Relaxed point defects in In2Se5 (C2)

Each is one defect in a periodic cell, named by the atoms that it adds and removes. Nearby atoms may have rearranged, and its site needn't be the most stable one. Unless it was free, the lattice is the bulk crystal's, which may come from another functional.

One interstitial Se atom (In16Se41, charge +4), loosely relaxed in r2SCAN+rVV10:
57
Lattice="5.1959 -8.0966 -7.7003 -5.1959 -8.0966 7.7003 -12.7302 0 0.1184" pbc="T T T"
Se 3.48 -7.828 -6.939
Se 0.836 -10.121 -4.758
In -1.868 -10.116 -4.691
In -1.754 -6.072 -4.639
Se 0.951 -6.045 -4.587
In -8.17 -8.024 -4.5
Se -5.482 -8.019 -4.522
In 0.583 -12.104 -3.056
Se -8.496 -10.229 -3.085
In -5.812 -10.176 -3.082
Se -2.157 -4.002 -3.119
Se -2.108 -12.127 -2.984
Se -2.086 -8.108 -2.999
In 0.595 -8.142 -3.037
In 0.518 -4.022 -2.925
In -5.819 -6.073 -2.757
Se -8.496 -6.081 -2.738
Se -3.958 -6.148 -0.97
Se -4.054 -2.094 -0.823
Se -4.687 -14.013 -0.662
Se -4.681 -10.229 -0.723
Se -10.996 -12.148 -0.635
Se -10.989 -8.391 -0.622
Se -11.477 -4.131 -0.352
Se -6.316 -15.746 0.043
Se -6.35 -12.049 -0.014
Se -6.223 -8.372 -0.011
Se -12.689 -10.316 0.138
Se -12.703 -6.765 0.138
Se -12.711 -1.275 0.125
Se -12.708 -13.867 0.16
Se -1.156 -4.113 0.26
Se -7.116 -3.964 0.333
Se -4.082 -4.175 0.354
Se -8.057 -14.241 0.73
Se -7.967 -9.923 0.67
Se -1.684 -12.154 0.791
Se -1.676 -8.398 0.792
Se -8.243 -6.031 0.796
Se -8.452 -2.028 0.854
In -13.254 -4.112 2.891
In -6.918 -10.057 3.037
In -7.007 -6.045 3.045
Se -4.31 -6.03 2.983
Se -10.569 -4.112 3.036
Se -4.223 -10.119 3.094
Se -10.707 -12.183 3.218
In -13.324 -8.246 3.236
In -13.372 -12.175 3.265
Se -10.641 -8.26 3.272
Se -7.253 -8.056 4.707
In -4.568 -8.029 4.667
In -10.999 -6.095 4.693
Se -13.687 -6.048 4.651
In -11.011 -10.256 5.006
Se -13.69 -10.186 4.971
Se -16.174 -7.857 7.082

One interstitial Se atom (In16Se41, charge -2), loosely relaxed in r2SCAN+rVV10:
57
Lattice="5.1959 -8.0966 -7.7003 -5.1959 -8.0966 7.7003 -12.7302 0 0.1184" pbc="T T T"
Se 3.431 -8.395 -6.898
In -8.154 -8.143 -4.559
Se -5.437 -8.093 -4.59
Se 0.851 -6.13 -4.614
In -1.814 -6.021 -4.63
In -1.872 -9.998 -4.437
Se 0.734 -9.916 -4.244
In 0.639 -3.934 -3.192
Se -8.403 -6.046 -2.967
Se -2.039 -3.975 -2.991
In -5.729 -10.098 -2.904
In -5.747 -6.025 -2.948
Se -2.211 -12.119 -2.85
In 0.499 -12.083 -2.777
Se -8.364 -10.102 -2.797
Se -2.213 -7.935 -2.823
In 0.478 -7.768 -2.502
Se -10.718 -3.755 -0.921
Se -4.687 -14.334 -0.715
Se -4.718 -2.126 -0.724
Se -4.587 -10.235 -0.638
Se -4.653 -6.06 -0.64
Se -11.143 -12.525 -0.452
Se -10.96 -8.968 -0.451
Se -11.239 -6.109 -0.471
Se -12.62 -2.224 0.049
Se -6.432 -15.808 0.059
Se -0.275 -14.321 0.144
Se -6.32 -11.74 0.102
Se -0.163 -10.247 0.115
Se -6.324 -7.618 0.113
Se -6.453 -3.572 0.117
Se -1.083 -4.729 0.393
Se -1.659 -8.322 0.592
Se -8.151 -14.284 0.809
Se -2.01 -12.655 0.821
Se -8.085 -10.235 0.763
Se -8.122 -6.224 0.879
Se -8.156 -2.081 0.954
Se -2.847 -3.463 1.587
In -13.325 -12.129 2.96
In -7.017 -10.006 3.05
Se -4.343 -9.933 2.979
In -13.361 -8.006 2.968
Se -10.671 -8.043 3.036
Se -10.632 -12.128 3.057
In -13.48 -4.012 3.086
Se -10.715 -4.012 3.093
In -7.05 -6.003 3.175
Se -4.391 -6.023 3.197
Se -13.676 -10.086 4.614
In -11.024 -10.049 4.696
In -11.037 -6.025 4.73
Se -7.388 -8.097 4.803
In -4.682 -8.032 4.849
Se -13.71 -6.089 4.752
Se -16.263 -8.305 7.183

One interstitial Se atom (In16Se41, charge -4), loosely relaxed in r2SCAN+rVV10:
57
Lattice="5.1959 -8.0966 -7.7003 -5.1959 -8.0966 7.7003 -12.7302 0 0.1184" pbc="T T T"
Se 3.541 -8.413 -7.05
Se 0.829 -10.021 -4.782
In -8.115 -8.14 -4.655
Se -5.422 -8.059 -4.652
In -1.85 -10.038 -4.629
In -1.715 -6.063 -4.613
Se 0.956 -6.073 -4.529
In 0.564 -12.235 -3.308
Se -8.487 -6.092 -3.039
In -5.815 -6.081 -2.966
In 0.623 -3.965 -2.952
Se -2.054 -11.905 -2.886
In -5.721 -10.048 -2.927
In 0.572 -8.142 -2.934
Se -2.115 -8.028 -2.926
Se -2.058 -4.139 -2.901
Se -8.398 -10.016 -2.814
Se -4.819 -6.219 -0.654
Se -10.774 -4.106 -0.696
Se -4.674 -2.353 -0.73
Se -11.363 -11.967 -0.624
Se -4.597 -10.114 -0.643
Se -11.071 -8.422 -0.547
Se -4.307 -14.409 -0.335
Se -0.161 -13.685 -0.06
Se -6.649 -7.705 -0.084
Se -6.183 -11.782 0.045
Se -0.243 -9.76 0.018
Se -6.543 -3.667 0.06
Se -12.468 -1.638 0.074
Se -12.557 -5.577 0.163
Se -6.084 -15.822 0.27
Se -8.41 -6.254 0.495
Se -1.384 -3.881 0.713
Se -7.913 -14.31 0.781
Se -1.944 -12.227 0.81
Se -8.076 -10.487 0.821
Se -8.17 -2.061 0.789
Se -1.694 -7.901 0.924
Se -10.506 -8.532 2.718
Se -5.329 -6.266 2.703
Se -10.668 -12.267 3.016
Se -4.332 -10.097 3.032
In -13.347 -12.091 3.068
In -7.039 -10.172 3.116
Se -10.722 -3.859 3.074
In -13.066 -7.975 3.182
In -7.852 -6.115 3.156
In -13.317 -4.115 3.38
Se -15.275 -5.575 4.045
In -4.843 -7.959 4.583
In -10.886 -10.158 4.656
Se -13.587 -10.115 4.748
In -10.077 -6.215 4.698
Se -7.391 -8.515 5.024
Se -12.569 -6.427 5.156
Se -16.227 -7.909 6.859

One interstitial Se atom (In16Se41, charge +3, atomic moments summing to 0.7 μB), loosely relaxed in r2SCAN+rVV10:
57
Lattice="5.1959 -8.0966 -7.7003 -5.1959 -8.0966 7.7003 -12.7302 0 0.1184" pbc="T T T"
Se 3.368 -8.092 -6.94
In -1.725 -10.218 -4.651
Se -5.425 -7.999 -4.695
In -1.845 -6.129 -4.724
Se 0.85 -6.111 -4.714
Se 0.967 -10.248 -4.58
In -8.103 -8.056 -4.586
Se -2.106 -8.149 -3.055
In -5.66 -10.057 -3.049
In 0.591 -8.121 -3.048
In -5.754 -5.995 -2.97
Se -2.19 -4.123 -3.038
In 0.496 -4.117 -3.04
In 0.606 -12.25 -2.857
Se -2.065 -12.189 -2.905
Se -8.346 -10.054 -2.919
Se -8.449 -6.041 -2.939
Se -4.519 -10.009 -0.763
Se -10.502 -11.918 -0.72
Se -4.529 -6.123 -0.746
Se -4.686 -14.476 -0.608
Se -10.996 -8.153 -0.641
Se -4.636 -2.084 -0.641
Se -11.207 -4.103 -0.547
Se -6.097 -0.177 -0.074
Se -0.68 -14.225 0.045
Se -6.25 -11.498 -0.026
Se -6.21 -7.703 0.004
Se -12.68 -9.687 0.103
Se -0.196 -5.86 0.076
Se -6.442 -3.97 0.131
Se -12.667 -2.118 0.06
Se -7.904 -14.066 0.522
Se -10.293 -13.937 0.467
Se -8.007 -10.042 0.73
Se -1.739 -8.226 0.706
Se -1.925 -12.347 0.757
Se -7.972 -6.096 0.764
Se -1.883 -4.329 0.843
Se -8.111 -2.347 0.817
Se -4.33 -10.185 3.044
In -13.38 -12.087 3.091
Se -10.689 -12.051 3.097
In -7.027 -10.127 3.077
Se -10.647 -8.066 3.105
In -13.337 -8.045 3.12
In -6.966 -6.108 3.131
Se -10.635 -4.079 3.095
Se -4.27 -6.149 3.151
In -13.333 -4.011 3.157
In -4.648 -8.193 4.742
Se -13.686 -10.093 4.774
In -11.012 -10.055 4.776
Se -7.327 -8.147 4.774
Se -13.648 -6.067 4.792
In -10.963 -6.051 4.81
Se -16.187 -8.622 7.081

One interstitial Se atom (In16Se41, charge +1, atomic moments summing to 0.7 μB), relaxed in r2SCAN+rVV10:
57
Lattice="5.1959 -8.0966 -7.7003 -5.1959 -8.0966 7.7003 -12.7302 0 0.1184" pbc="T T T"
Se 3.169 -8.527 -6.835
Se 0.891 -10.171 -4.693
In -1.794 -10.125 -4.697
Se -5.455 -8.053 -4.664
In -1.727 -6.097 -4.68
Se 0.959 -6.069 -4.703
In -8.148 -8.058 -4.628
In 0.621 -8.1 -3.068
Se -2.124 -12.168 -2.997
In 0.53 -12.142 -2.997
In -5.692 -10.054 -2.968
Se -2.062 -8.134 -3.003
Se -8.425 -6.034 -2.961
In -5.738 -6.025 -2.952
Se -2.081 -4.138 -2.98
In 0.602 -4.09 -2.971
Se -8.368 -10.039 -2.896
Se -10.615 -11.581 -0.932
Se -4.492 -14.267 -0.733
Se -4.563 -10.269 -0.696
Se -4.572 -6.277 -0.712
Se -4.482 -2.302 -0.743
Se -11.04 -8.084 -0.634
Se -11.151 -4.184 -0.502
Se -6.105 -15.908 -0.005
Se -0.366 -14.297 0.04
Se -6.282 -11.778 0.031
Se -6.316 -7.76 0.047
Se -6.258 -3.749 0.022
Se -10.757 -13.643 0.099
Se -12.726 -9.637 0.115
Se -0.117 -5.792 0.071
Se -0.283 -2.002 0.12
Se -7.918 -14.502 0.708
Se -1.622 -12.352 0.651
Se -7.988 -2.191 0.68
Se -8.038 -10.297 0.791
Se -1.787 -8.249 0.794
Se -8.056 -6.244 0.768
Se -1.901 -4.358 0.901
In -13.279 -12.087 3.078
Se -10.605 -12.082 3.117
In -6.98 -10.171 3.082
Se -4.29 -10.163 3.075
Se -10.665 -8.061 3.069
In -6.991 -6.127 3.068
Se -10.671 -4.01 3.053
In -13.347 -8.03 3.165
Se -4.292 -6.168 3.183
In -13.356 -4.004 3.196
Se -7.353 -8.165 4.743
In -10.9 -6.012 4.743
Se -13.63 -10.124 4.784
In -10.94 -10.032 4.787
In -4.68 -8.196 4.799
Se -13.581 -6.058 4.872
Se -16.438 -8.536 7.244

One interstitial Se atom (In16Se41, charge -1, atomic moments summing to 0.6 μB), loosely relaxed in r2SCAN+rVV10:
57
Lattice="5.1959 -8.0966 -7.7003 -5.1959 -8.0966 7.7003 -12.7302 0 0.1184" pbc="T T T"
Se 3.343 -8.158 -6.805
Se -5.505 -8.097 -4.576
In -1.813 -5.972 -4.569
In -1.805 -9.949 -4.512
Se 0.859 -6.036 -4.543
Se 0.823 -9.907 -4.438
In -8.204 -8.121 -4.431
In 0.57 -3.875 -3.046
Se -2.128 -12.062 -2.899
In 0.57 -12.008 -2.901
In -5.752 -10.153 -2.944
In -5.771 -6.055 -2.891
Se -2.111 -3.93 -2.931
Se -8.392 -10.193 -2.829
Se -2.156 -7.953 -2.83
Se -8.449 -6.066 -2.806
In 0.542 -7.849 -2.596
Se -10.872 -3.773 -0.758
Se -4.697 -14.317 -0.698
Se -4.627 -10.274 -0.67
Se -4.734 -2.068 -0.72
Se -11.056 -12.5 -0.552
Se -10.911 -9.007 -0.556
Se -4.631 -6.145 -0.621
Se -11.449 -6.062 -0.337
Se -6.434 -15.792 0.095
Se -0.089 -14.064 0.056
Se -6.36 -11.76 0.109
Se -0.099 -10.293 0.083
Se -6.348 -7.668 0.124
Se -6.411 -3.584 0.116
Se -0.235 -1.7 0.099
Se -1.235 -5.504 0.518
Se -1.665 -8.535 0.617
Se -1.889 -12.563 0.824
Se -8.115 -10.251 0.793
Se -8.12 -6.209 0.841
Se -8.152 -14.28 0.873
Se -8.143 -2.115 0.921
Se -2.36 -3.387 1.135
Se -4.361 -9.974 2.982
In -13.38 -8.056 3
Se -10.685 -8.083 3.022
In -13.402 -4.091 3.031
Se -10.703 -4.077 3.041
In -13.399 -12.172 3.128
Se -10.705 -12.169 3.097
In -7.04 -9.989 3.071
Se -4.334 -5.967 3.095
In -7.011 -5.937 3.108
Se -13.699 -10.093 4.714
In -11.038 -10.071 4.701
In -4.648 -7.99 4.739
In -11.015 -6.076 4.727
Se -7.337 -8.005 4.765
Se -13.695 -6.111 4.755
Se -16.33 -8.3 7.145

One interstitial Se atom (In16Se41, charge -3, atomic moments summing to 0.7 μB), loosely relaxed in r2SCAN+rVV10:
57
Lattice="5.1959 -8.0966 -7.7003 -5.1959 -8.0966 7.7003 -12.7302 0 0.1184" pbc="T T T"
Se 3.506 -8.336 -7.065
Se 0.883 -10.055 -4.7
In -8.151 -8.12 -4.656
In -1.801 -10.079 -4.561
Se -5.461 -8.087 -4.645
In -1.73 -6.077 -4.628
Se 0.946 -6.088 -4.597
In 0.627 -12.202 -3.149
In -5.786 -10.105 -2.962
Se -8.492 -6.12 -2.976
Se -2.043 -4.088 -2.978
In 0.634 -3.963 -3.036
Se -8.466 -10.07 -2.874
In 0.595 -8.095 -2.918
Se -2.09 -8.028 -2.911
In -5.816 -6.125 -2.93
Se -1.993 -11.885 -2.733
Se -4.657 -10.209 -0.689
Se -10.823 -4.098 -0.735
Se -4.642 -2.339 -0.657
Se -11.175 -12.119 -0.583
Se -4.779 -6.25 -0.632
Se -11.016 -8.344 -0.541
Se -4.432 -14.359 -0.425
Se -0.092 -13.712 -0.013
Se -6.276 -11.838 0.031
Se -0.13 -9.737 0.049
Se -6.603 -7.713 0.023
Se -12.542 -1.584 0.011
Se -12.6 -5.544 0.075
Se -6.488 -3.708 0.109
Se -6.174 -15.825 0.202
Se -1.518 -3.909 0.546
Se -8.32 -6.22 0.66
Se -7.998 -14.338 0.8
Se -1.856 -12.245 0.82
Se -8.143 -10.466 0.781
Se -1.651 -8.044 0.94
Se -8.136 -2.133 0.87
Se -5.194 -6.112 2.752
Se -4.307 -10.095 2.945
Se -10.528 -8.468 2.867
Se -10.795 -3.842 2.935
In -7.016 -10.146 3.018
Se -10.665 -12.273 3.081
In -13.344 -12.109 3.136
In -13.385 -4.013 3.145
In -13.103 -8.04 3.266
In -7.788 -6.04 3.322
Se -15.227 -5.685 3.865
In -4.763 -7.977 4.515
In -10.209 -6.095 4.609
In -10.864 -10.191 4.739
Se -13.578 -10.151 4.846
Se -7.342 -8.413 4.887
Se -12.777 -6.288 5.149
Se -16.21 -7.972 6.84

In in place of one Se atom (In17Se39, charge +1), relaxed in r2SCAN+rVV10:
56
Lattice="5.1959 -8.0966 -7.7003 -5.1959 -8.0966 7.7003 -12.7302 0 0.1184" pbc="T T T"
Se 3.559 -8.112 -6.961
Se 0.914 -10.117 -4.665
Se 0.884 -6.111 -4.671
In -1.788 -10.106 -4.648
Se -5.478 -8.057 -4.588
In -1.81 -6.075 -4.64
In -8.159 -8.077 -4.461
Se -2.062 -12.187 -2.977
In 0.622 -12.142 -3.039
Se -2.108 -8.123 -2.959
In 0.575 -8.086 -2.97
Se -2.081 -4.051 -2.97
In 0.596 -4.059 -3.037
Se -8.444 -10.133 -2.874
In -5.734 -10.102 -2.929
In -5.755 -6.029 -2.876
Se -8.456 -6.052 -2.834
Se -4.628 -14.353 -0.671
Se -10.906 -12.407 -0.718
Se -4.601 -10.306 -0.67
Se -4.627 -2.203 -0.662
Se -11.009 -8.242 -0.594
Se -4.608 -6.249 -0.634
Se -11.021 -4.095 -0.622
Se -6.356 -11.807 0.046
Se 0.002 -1.756 -0.001
Se -6.369 -15.86 0.056
In -12.72 -14.068 0.121
Se -12.724 -9.803 0.117
Se -6.353 -7.782 0.056
Se -12.725 -5.676 0.117
Se -6.368 -3.715 0.062
Se -1.727 -8.258 0.71
Se -1.704 -4.089 0.733
Se -8.109 -14.348 0.784
Se -1.821 -12.43 0.839
Se -8.108 -10.302 0.769
Se -8.12 -6.278 0.751
Se -8.123 -2.22 0.797
In -6.994 -10.121 3.037
Se -4.282 -10.147 2.99
In -6.977 -6.052 2.994
Se -4.274 -6.071 2.953
Se -10.659 -12.162 3.102
In -13.311 -8.077 3.082
Se -10.626 -8.111 3.074
Se -10.65 -4.04 3.087
In -13.347 -12.123 3.156
In -13.327 -4.044 3.151
In -4.576 -8.097 4.58
Se -7.256 -8.086 4.701
Se -13.643 -10.102 4.786
In -10.942 -10.085 4.771
Se -13.619 -6.099 4.782
In -10.928 -6.063 4.753
Se -16.286 -8.103 7.081

In in place of one Se atom (In17Se39, charge +3), loosely relaxed in r2SCAN+rVV10:
56
Lattice="5.1959 -8.0966 -7.7003 -5.1959 -8.0966 7.7003 -12.7302 0 0.1184" pbc="T T T"
Se 3.583 -8.519 -7.111
In -1.895 -10.073 -4.752
Se 0.81 -10.083 -4.794
In -8.159 -8.141 -4.66
Se -5.459 -8.126 -4.678
In -1.672 -5.885 -4.489
Se 0.973 -5.861 -4.335
Se -2.199 -12.12 -3.099
In 0.476 -12.085 -3.13
Se -2.124 -8.069 -3.063
In 0.575 -8.106 -3.054
In -5.783 -10.068 -2.958
Se -8.469 -6.151 -2.97
In -5.785 -6.077 -3.022
Se -8.452 -10.129 -2.89
Se -2.115 -3.965 -2.784
In 0.615 -3.943 -2.368
Se -4.561 -14.38 -0.679
Se -4.607 -9.968 -0.673
Se -10.992 -8.463 -0.686
Se -4.667 -6.192 -0.729
Se -11.211 -12.118 -0.646
Se -4.775 -2.268 -0.646
Se -0.159 -13.799 -0.058
Se 0.052 -10 -0.123
Se -6.08 -8.07 -0.135
Se -6.439 -3.865 -0.02
Se -12.393 -1.618 -0.013
Se -6.347 -15.731 0.077
Se -6.42 -11.931 0.148
Se -0.226 -6.046 0.102
In -10.097 -4.299 0.271
Se -8.232 -2.208 0.627
Se -1.902 -12.357 0.709
Se -1.664 -7.937 0.667
Se -8.431 -6.312 0.738
Se -1.606 -4.195 0.7
Se -7.935 -13.996 0.842
Se -8.047 -10.353 0.873
In -7.069 -6.008 2.872
Se -4.346 -5.98 2.892
Se -10.714 -12.187 3
Se -10.652 -8.194 3.048
In -13.426 -12.195 3.069
In -13.322 -8.164 3.124
Se -10.713 -4.095 3.101
In -6.898 -10.131 3.155
In -13.415 -4.076 3.198
Se -4.231 -10.223 3.281
Se -7.259 -7.997 4.645
In -4.58 -7.969 4.584
Se -13.678 -10.189 4.75
In -10.98 -10.204 4.722
In -10.911 -6.205 4.739
Se -13.615 -6.146 4.811
Se -16.076 -8.017 6.948

In in place of one Se atom (In17Se39, charge -1), loosely relaxed in r2SCAN+rVV10:
56
Lattice="5.1959 -8.0966 -7.7003 -5.1959 -8.0966 7.7003 -12.7302 0 0.1184" pbc="T T T"
Se 3.433 -8.368 -6.879
In -1.735 -10.064 -4.716
In -1.735 -6.075 -4.677
Se 0.93 -10.139 -4.635
In -8.127 -8.121 -4.554
Se -5.437 -8.092 -4.64
Se 0.943 -6.098 -4.64
Se -2.12 -12.096 -3.059
In -5.726 -10.118 -2.978
Se -2.077 -8.105 -2.993
Se -2.088 -4.088 -3.005
In 0.596 -4.046 -2.971
In 0.614 -12.128 -2.924
Se -8.402 -10.164 -2.9
In 0.613 -8.101 -2.946
Se -8.416 -6.089 -2.896
In -5.734 -6.072 -2.929
Se -4.53 -14.277 -0.723
Se -4.624 -10.248 -0.696
Se -4.597 -6.295 -0.672
Se -4.512 -2.213 -0.721
In -0.83 -14.018 -0.634
Se -11.021 -8.24 -0.567
Se -11.06 -4.182 -0.58
Se -11.058 -12.08 -0.538
Se -6.237 -15.849 0.017
Se -6.331 -11.799 0.03
Se -6.268 -3.694 0.026
Se -12.682 -10.055 0.12
Se -6.375 -7.758 0.059
Se -0.108 -5.99 0.053
Se -12.689 -1.92 0.11
Se -8.028 -14.397 0.738
Se -1.785 -4.289 0.75
Se -7.996 -2.134 0.686
Se -8.135 -10.368 0.756
Se -1.725 -8.125 0.753
Se -8.081 -6.204 0.789
Se -1.922 -11.968 0.908
In -6.986 -10.117 3.014
Se -10.638 -4.054 3.036
In -13.308 -12.152 3.11
Se -10.616 -12.185 3.08
Se -4.304 -10.116 3.074
In -13.303 -8.115 3.1
Se -10.608 -8.103 3.062
In -6.939 -6.065 3.053
Se -4.269 -6.075 3.095
In -13.336 -4.058 3.087
In -10.878 -10.111 4.731
Se -7.298 -8.126 4.701
In -10.904 -6.054 4.729
Se -13.551 -10.133 4.802
In -4.603 -8.091 4.768
Se -13.581 -6.091 4.796
Se -16.246 -8.35 7.166

In in place of one Se atom (In17Se39, charge -3), loosely relaxed in r2SCAN+rVV10:
56
Lattice="5.1959 -8.0966 -7.7003 -5.1959 -8.0966 7.7003 -12.7302 0 0.1184" pbc="T T T"
In -7.872 -7.56 -5.401
Se 0.901 -10.169 -4.617
In -1.782 -10.049 -4.558
Se -5.02 -8.011 -4.583
In -1.698 -6.102 -4.619
Se 0.986 -6.06 -4.613
Se -8.412 -9.808 -3.37
In -5.821 -9.945 -3.082
Se -2.139 -12.128 -2.951
Se -2.071 -4.058 -3.015
In 0.603 -12.131 -2.87
Se -1.91 -8.064 -2.859
In 0.792 -8.102 -2.943
Se -8.374 -6.118 -2.866
In -5.752 -6.105 -2.927
In 0.616 -3.987 -2.902
Se -4.689 -10.189 -0.795
Se -4.524 -14.283 -0.726
Se -4.676 -6.223 -0.604
Se -10.913 -4.403 -0.604
Se -4.56 -2.284 -0.571
Se -11.003 -12.194 -0.522
Se -10.898 -8.361 -0.546
In -0.548 -14.108 -0.331
Se -0.148 -1.98 -0.056
Se -6.227 -15.825 0.041
Se -6.322 -11.795 -0.009
Se -6.417 -7.763 0.083
Se -12.629 -6.083 0.108
Se -6.453 -3.729 0.144
Se -12.697 -10.071 0.212
Se -2.146 -0.767 0.405
Se -8.131 -10.384 0.744
Se -1.706 -4.483 0.674
Se -7.991 -14.327 0.782
Se -1.686 -8.243 0.778
Se -8.175 -6.261 0.809
Se -8.082 -2.095 0.856
Se -1.85 -11.929 0.951
In -6.967 -10.084 2.993
In -6.992 -6.006 3.043
In -13.326 -3.909 2.996
Se -4.32 -6.082 3.14
Se -10.623 -4.013 3.062
Se -10.647 -12.105 3.18
Se -4.313 -10.018 3.209
In -13.36 -8.066 3.173
Se -10.67 -8.1 3.174
In -13.355 -12.141 3.259
Se -7.44 -8.092 4.629
In -10.959 -5.981 4.75
Se -13.632 -5.964 4.756
Se -13.637 -10.059 4.897
In -10.957 -10.094 4.898
In -4.788 -7.948 4.971
Se -16.197 -8.513 7.176

In in place of one Se atom (In17Se39, charge +2, atomic moments summing to 0.7 μB), loosely relaxed in r2SCAN+rVV10:
56
Lattice="5.1959 -8.0966 -7.7003 -5.1959 -8.0966 7.7003 -12.7302 0 0.1184" pbc="T T T"
Se 3.578 -8.469 -7.1
Se 0.844 -10.108 -4.759
In -1.857 -10.071 -4.687
In -8.163 -8.116 -4.647
Se -5.466 -8.109 -4.625
In -1.72 -5.949 -4.563
Se 0.928 -5.94 -4.479
Se -2.162 -12.148 -3.076
In 0.52 -12.113 -3.1
In 0.586 -8.097 -3.058
Se -2.112 -8.07 -3.015
In -5.795 -6.053 -2.984
Se -8.478 -10.142 -2.934
In -5.803 -10.059 -2.901
Se -8.493 -6.129 -2.949
Se -2.248 -4.001 -2.917
In 0.491 -4.091 -2.437
Se -4.53 -14.401 -0.68
Se -10.987 -8.402 -0.683
Se -4.679 -6.193 -0.696
Se -4.736 -2.222 -0.653
Se -11.171 -12.119 -0.622
Se -4.612 -10.023 -0.639
Se 0.049 -9.939 -0.105
Se -6.15 -8.022 -0.085
Se -0.294 -5.98 -0.062
Se -6.315 -15.804 0.048
Se -0.139 -13.774 -0.034
Se -6.424 -3.815 0.021
Se -12.405 -1.596 0.022
Se -6.378 -11.925 0.122
In -10.103 -4.291 0.259
Se -1.89 -12.318 0.723
Se -1.672 -7.982 0.673
Se -8.276 -6.317 0.744
Se -1.675 -4.174 0.656
Se -8.167 -2.15 0.705
Se -7.945 -14.065 0.776
Se -8.052 -10.353 0.811
In -7.018 -6.055 2.924
Se -4.303 -6.019 2.932
Se -10.747 -12.174 3.014
In -13.451 -12.165 3.098
In -6.918 -10.145 3.1
Se -10.641 -8.156 3.063
In -13.316 -8.134 3.116
In -13.383 -4.071 3.126
Se -10.686 -4.07 3.14
Se -4.255 -10.276 3.263
In -4.562 -8.039 4.595
In -10.974 -10.179 4.727
Se -7.245 -8.051 4.666
Se -13.676 -10.146 4.767
In -10.923 -6.167 4.771
Se -13.626 -6.111 4.786
Se -16.078 -8.001 6.971

In in place of one Se atom (In17Se39, charge -2, atomic moments summing to 0.6 μB), loosely relaxed in r2SCAN+rVV10:
56
Lattice="5.1959 -8.0966 -7.7003 -5.1959 -8.0966 7.7003 -12.7302 0 0.1184" pbc="T T T"
In -8.013 -7.783 -5.079
Se -5.205 -8.016 -4.652
Se 0.882 -10.188 -4.597
In -1.788 -10.098 -4.577
In -1.719 -6.107 -4.643
Se 0.96 -6.118 -4.643
Se -8.386 -9.895 -3.215
In -5.76 -9.986 -3.051
In -5.752 -6.061 -2.954
Se -2.071 -4.101 -2.988
In 0.618 -4.058 -2.958
Se -2.126 -12.155 -2.935
In 0.606 -12.151 -2.859
Se -2 -8.088 -2.902
In 0.696 -8.121 -2.932
Se -8.401 -6.081 -2.904
Se -4.658 -10.169 -0.758
Se -4.508 -14.274 -0.717
Se -4.657 -6.236 -0.657
Se -10.942 -8.296 -0.558
Se -10.941 -4.32 -0.626
Se -4.543 -2.25 -0.639
Se -11.047 -12.144 -0.497
In -0.684 -14.071 -0.336
Se -6.219 -15.818 0.031
Se -6.319 -11.754 -0.008
Se -0.087 -2.021 -0.038
Se -6.41 -7.727 0.075
Se -12.66 -6.046 0.117
Se -6.364 -3.707 0.089
Se -12.718 -10.044 0.197
Se -2.053 -0.726 0.616
Se -1.709 -4.399 0.693
Se -7.988 -14.343 0.752
Se -8.137 -10.373 0.755
Se -1.681 -8.158 0.778
Se -8.135 -6.211 0.837
Se -8.024 -2.107 0.804
Se -1.906 -11.85 0.963
In -7 -10.128 3.024
Se -10.606 -4.003 3.046
In -13.308 -3.938 3.021
Se -10.657 -12.102 3.127
Se -4.323 -10.114 3.092
Se -10.634 -8.059 3.135
In -6.968 -6.058 3.085
Se -4.292 -6.086 3.134
In -13.353 -12.092 3.211
In -13.323 -8.03 3.159
Se -7.326 -8.133 4.702
In -10.92 -10.062 4.822
In -4.644 -8.106 4.802
Se -13.593 -5.96 4.791
In -10.923 -5.963 4.758
Se -13.595 -10.036 4.875
Se -16.3 -8.432 7.183

Se in place of one In atom (In15Se41, charge +1), loosely relaxed in r2SCAN+rVV10:
56
Lattice="5.1959 -8.0966 -7.7003 -5.1959 -8.0966 7.7003 -12.7302 0 0.1184" pbc="T T T"
Se 3.148 -8.254 -6.846
Se -7.979 -8.138 -4.994
Se -4.928 -8.125 -4.683
Se 0.973 -10.174 -4.608
In -1.721 -10.062 -4.59
In -1.717 -6.1 -4.629
Se 0.977 -6.041 -4.63
Se -8.309 -9.88 -3.151
Se -8.357 -6.355 -3.243
In -5.55 -10.035 -3.079
In -5.596 -6.175 -3.096
In 0.591 -12.171 -2.951
Se -2.086 -12.142 -2.952
In 0.765 -8.077 -2.97
Se -2.119 -4.063 -2.996
In 0.552 -3.994 -3.005
Se -1.897 -8.081 -2.879
Se -4.65 -10.234 -0.714
Se -4.712 -6.222 -0.705
Se -4.57 -14.349 -0.635
Se -4.631 -2.279 -0.631
Se -11.051 -12.428 -0.541
Se -10.912 -8.239 -0.542
Se -11.162 -3.976 -0.541
Se -6.379 -11.772 -0.047
Se -6.438 -7.735 0.019
Se -0.041 -5.701 0.035
Se -6.314 -15.872 0.077
Se -0.136 -13.811 0.052
Se -6.418 -3.739 0.102
Se -0.171 -1.709 0.085
Se -12.687 -9.694 0.163
Se -1.814 -12.233 0.74
Se -8.158 -10.335 0.715
Se -8.033 -14.338 0.795
Se -1.699 -8.202 0.774
Se -8.182 -6.254 0.793
Se -1.829 -4.288 0.813
Se -8.089 -2.165 0.87
In -7.049 -10.122 2.995
Se -4.349 -10.11 2.994
In -7.022 -6.036 3.046
In -13.307 -12.109 3.064
Se -10.649 -12.129 3.074
Se -4.328 -6.111 3.056
In -13.312 -4.073 3.143
Se -10.646 -4.102 3.081
In -13.375 -8.085 3.214
Se -10.7 -8.12 3.154
Se -7.365 -8.126 4.698
In -4.699 -8.113 4.701
Se -13.662 -10.195 4.839
In -10.962 -10.135 4.82
In -10.927 -6.064 4.82
Se -13.627 -6.043 4.887
Se -16.379 -8.303 7.149
